Relaxed surfaces of BaSr11Fe8O24 (Cm)

Miller indices refer to the conventional cell with roughly a = 11.1 Å, b = 11.1 Å, c = 10.5 Å, beta = 105.3°. A slab's termination, or an adsorbate's site, needn't be the most stable one. Unless it was free, the lattice is the bulk crystal's, which may come from another functional.

A (001) slab (2 Ba, 16 Fe, 48 O and 22 Sr atoms), relaxed in r2SCAN+U with the first 40 atoms held:
88
Lattice="7.8143 0 0 0.0002 7.8143 0 0 0 33.7597" pbc="T T F"
O 1.952 0.001 13.547
O 5.863 0.007 13.519
O 0.001 1.952 13.547
O 5.861 3.901 13.53
O 0.007 5.863 13.519
O 3.901 5.861 13.53
O 3.906 1.953 13.556
O 1.953 3.906 13.556
Fe 5.862 5.862 13.849
Fe 1.953 1.953 13.899
Fe 5.862 1.953 13.901
Fe 1.953 5.862 13.901
Sr 0.01 0.01 15.462
Sr 3.897 0.01 15.463
Sr 0.01 3.897 15.463
Sr 3.897 3.897 15.462
O 5.865 5.865 15.72
O 1.951 1.951 15.787
O 5.863 1.951 15.799
O 1.951 5.863 15.799
O 0.053 0.053 17.961
O 3.854 0.052 17.961
O 0.052 3.854 17.961
O 3.854 3.854 17.961
Ba 5.861 5.86 18.236
Sr 1.954 1.954 18.256
Sr 5.86 1.954 18.283
Sr 1.954 5.86 18.283
Fe 0.015 0.015 19.859
Fe 3.891 0.015 19.86
Fe 0.015 3.891 19.86
Fe 3.892 3.891 19.86
O 1.953 0.004 20.24
O 5.861 0.02 20.219
O 0.004 1.953 20.24
O 3.903 1.953 20.239
O 1.953 3.903 20.239
O 5.861 3.886 20.218
O 0.02 5.861 20.219
O 3.887 5.861 20.218
O 2.003 2.003 7.925
O 5.811 2.004 7.926
O 2.004 5.811 7.926
O 5.811 5.811 7.927
Ba 7.813 7.813 8.038
Sr 3.907 3.907 8.254
Sr 7.813 3.907 8.309
Sr 3.907 7.813 8.309
Fe 1.96 1.96 9.796
Fe 5.853 1.96 9.798
Fe 1.96 5.853 9.798
Fe 5.853 5.853 9.8
O 1.967 0 10.139
O 5.847 0 10.138
O 0 1.967 10.139
O 0 5.847 10.138
O 3.907 1.953 10.179
O 1.953 3.907 10.179
O 5.862 3.907 10.18
O 3.907 5.862 10.18
Sr 0.002 0.002 11.822
Sr 3.904 0.003 11.863
Sr 0.003 3.904 11.863
Sr 3.904 3.904 11.858
Sr 1.953 1.953 21.917
Sr 5.861 1.953 21.912
Sr 1.953 5.861 21.912
Sr 5.861 5.861 21.901
O 1.954 0 23.613
O 0 1.954 23.613
O 3.908 1.954 23.613
O 1.954 3.908 23.613
O 5.861 3.909 23.602
O 3.909 5.861 23.602
O 7.813 5.861 23.601
O 5.861 7.813 23.601
Fe 3.908 3.908 23.966
Fe 7.813 3.908 23.967
Fe 3.908 7.813 23.967
Fe 7.813 7.813 23.967
Sr 1.953 1.953 25.487
Sr 5.86 1.953 25.489
Sr 1.953 5.86 25.489
Sr 5.86 5.86 25.489
O 3.912 3.911 25.833
O 7.811 3.912 25.833
O 3.912 7.811 25.833
O 7.811 7.811 25.833

A (110) slab (2 Ba, 16 Fe, 48 O and 22 Sr atoms), relaxed in r2SCAN+U with the first 36 atoms held:
88
Lattice="7.8143 0 0 -1.9537 10.249 0 0 0 30.4991" pbc="T T F"
O 1.951 3.498 12.163
O 5.863 3.51 12.165
Sr 1.954 5.922 12.637
Sr 5.86 5.948 12.642
O 0.004 7.869 13.014
O 3.903 7.868 13.014
Sr 1.951 9.512 13.331
Sr 5.863 9.508 13.33
O 5.861 0.91 13.647
O 1.953 0.936 13.657
Sr 0.01 2.809 14.012
Sr 3.897 2.808 14.012
O 0.052 5.27 14.446
O 3.854 5.269 14.446
Fe 0.015 7.126 14.844
Fe 3.892 7.127 14.845
O 1.953 7.496 14.928
O 5.861 7.479 14.908
O 0.007 0.526 15.571
O 3.901 0.537 15.572
Fe 1.953 0.901 15.643
Fe 5.862 0.85 15.633
O 5.865 2.686 15.992
O 1.951 2.764 16.006
Sr 1.954 5.203 16.477
Ba 5.861 5.157 16.468
O 0.02 7.103 16.846
O 3.887 7.102 16.846
Sr 1.951 8.762 17.171
Sr 5.863 8.751 17.169
O 1.952 0.181 17.493
O 5.863 0.152 17.493
Sr 0.01 2.06 17.867
Sr 3.897 2.06 17.867
O 0.053 4.505 18.385
O 3.855 4.505 18.385
O 0.004 2.084 7.831
O 3.905 2.088 7.826
Fe 1.956 2.497 8.12
Fe 5.86 2.454 8.124
O 1.955 4.249 8.715
O 5.862 4.188 8.737
Ba 5.86 6.696 8.751
Sr 1.955 6.653 9.05
O 0.04 8.458 9.107
O 3.865 8.454 9.105
Sr 0.007 0.016 9.423
Sr 1.949 10.234 9.398
O 5.861 1.545 9.814
O 1.954 1.582 9.809
Sr 0.002 3.613 10.243
Sr 3.907 3.61 10.244
O 0.038 6.026 10.738
O 3.869 6.026 10.74
Fe 0 7.911 11.016
Fe 3.907 7.912 11.016
O 1.953 8.272 11.096
O 5.861 8.268 11.07
O 0.002 1.279 11.705
O 3.906 1.288 11.709
Fe 1.956 1.636 11.803
Fe 5.859 1.636 11.807
Fe 0.014 6.384 18.721
Fe 3.893 6.385 18.72
O 1.953 6.772 18.823
O 5.861 6.75 18.829
O 1.953 10.003 19.428
O 5.862 9.994 19.426
Fe 1.953 0.096 19.499
Fe 5.862 0.101 19.491
O 1.952 1.981 19.776
O 5.863 1.992 19.753
Sr 1.953 4.392 20.271
Sr 5.861 4.4 20.282
O 0.004 6.446 20.717
O 3.904 6.447 20.717
Sr 1.954 8.019 21.131
Sr 5.861 8.015 21.126
O 0 9.844 21.412
O 3.907 9.858 21.408
Sr 0 1.351 21.494
Sr 3.907 1.352 21.493
O -0.006 3.754 21.781
O 3.913 3.755 21.779
Fe 0.002 5.498 22.393
Fe 3.906 5.498 22.392
O 1.954 5.891 22.684
O 5.861 5.892 22.677
